Relaxed structures: In0.5Al0.5As0.4375Sb0.5625/AlSb on AlSb(001)

Each layer is strained to the substrate's lattice, and an alloy is one quasirandom cell.

Bulk In0.5Al0.5As0.4375Sb0.5625, strained in its (001) plane (8 Al, 7 As, 8 In and 9 Sb atoms), relaxed in r2SCAN+rVV10:
32
Lattice="8.7186 0 0 0 8.7186 0 0 0 12.1862" pbc="T T T"
Al 4.428 4.338 0.63
Al 4.35 0.021 0.727
Al 8.602 4.338 0.795
In 0.03 0.024 0.873
As 6.468 4.372 2.051
As 6.392 8.7 2.134
As 2.347 0.066 2.226
Sb 2.205 4.274 2.154
In 6.481 2.197 3.578
In 6.409 6.515 3.647
Al 2.239 2.068 3.651
In 2.301 6.607 3.758
Sb 0.068 2.13 5.168
Sb 4.288 2.254 5.284
Sb 8.678 6.584 5.289
As 4.394 6.485 5.364
Al 4.346 4.457 6.759
In 0.048 4.321 6.901
In 4.418 8.668 6.871
In 8.629 0.044 7.029
Sb 6.407 4.273 8.401
As 6.462 0.095 8.524
Sb 2.348 4.381 8.507
Sb 2.228 8.707 8.614
Al 6.373 2.096 9.96
In 6.417 6.609 9.977
Al 2.348 2.209 10.07
Al 2.34 6.515 10.103
Sb 8.685 2.248 11.358
As 4.396 2.151 11.502
Sb 0.068 6.47 11.469
As 4.305 6.563 11.602

A superlattice of the two layers (36 Al, 11 As, 12 In and 37 Sb atoms), relaxed in r2SCAN:
96
Lattice="8.7186 0 0 0 8.7186 0 0 0 36.7769" pbc="T T T"
Al 4.439 4.356 0.663
Al 8.619 4.375 0.693
Al 4.354 0.014 0.756
In 0.016 8.71 0.774
As 6.517 4.382 2.028
Sb 2.182 4.301 2.132
As 6.42 8.698 2.127
As 2.309 0.051 2.197
Al 2.215 2.073 3.61
In 6.511 2.205 3.563
In 6.438 6.513 3.644
In 2.283 6.612 3.765
Sb 0.079 2.133 5.175
Sb 4.283 2.258 5.235
As 4.399 6.487 5.344
Sb 8.68 6.588 5.316
Al 4.345 4.453 6.736
In 0.052 4.319 6.912
In 4.415 8.677 6.851
In 8.631 0.054 7.041
Sb 6.398 4.269 8.393
As 6.453 0.098 8.52
Sb 2.36 4.379 8.504
Sb 2.236 8.708 8.617
Al 6.37 2.097 9.958
In 6.415 6.607 9.974
Al 2.354 2.212 10.072
Al 2.345 6.512 10.105
Sb 8.684 2.257 11.356
As 4.4 2.151 11.505
Sb 0.069 6.462 11.471
As 4.307 6.565 11.609
Al 4.439 4.335 12.82
Al 4.347 0.026 12.925
In 0.033 0.028 13.049
Al 8.598 4.335 12.997
Sb 2.218 4.261 14.336
As 6.464 4.369 14.264
As 6.4 8.703 14.319
As 2.338 0.079 14.424
In 6.477 2.183 15.787
In 6.41 6.53 15.846
Al 2.242 2.079 15.865
In 2.31 6.596 15.923
Sb 0.065 2.153 17.4
Sb 4.294 2.176 17.522
Sb 8.699 6.548 17.473
As 4.381 6.539 17.566
Al 0.015 4.337 18.947
Al 4.348 4.462 18.938
Al 4.369 8.614 18.942
Al 8.706 0.009 18.985
Sb 2.184 4.377 20.501
Sb 6.537 4.358 20.473
Sb 2.189 8.694 20.496
Sb 6.525 8.709 20.511
Al 2.196 2.175 22.018
Al 6.519 2.184 22.029
Al 6.548 6.525 22.04
Al 2.168 6.537 22.061
Sb 0 2.18 23.552
Sb 4.355 2.18 23.586
Sb 4.363 6.533 23.581
Sb 8.712 6.535 23.597
Al 8.714 0.009 25.114
Al 8.716 4.347 25.12
Al 4.358 4.358 25.128
Al 4.36 8.715 25.122
Sb 2.174 0.002 26.659
Sb 6.54 0.003 26.663
Sb 2.175 4.356 26.663
Sb 6.539 4.354 26.668
Al 2.175 2.178 28.206
Al 6.538 2.176 28.212
Al 2.173 6.539 28.2
Al 6.541 6.541 28.205
Sb 4.354 2.175 29.745
Sb 4.353 6.545 29.739
Sb -0.001 2.182 29.756
Sb 0 6.537 29.752
Al 4.346 0 31.292
Al 4.359 4.361 31.273
Al 8.714 4.362 31.303
Al 0.005 8.717 31.292
Sb 2.193 4.358 32.824
Sb 6.521 4.365 32.833
Sb 6.535 8.716 32.816
Sb 2.174 0.004 32.854
Al 2.189 2.195 34.391
Al 6.523 2.169 34.357
Al 2.197 6.527 34.378
Al 6.513 6.553 34.374
Sb 4.372 2.16 35.932
Sb 8.698 2.249 35.887
Sb 8.713 6.476 35.87
Sb 4.355 6.567 35.951
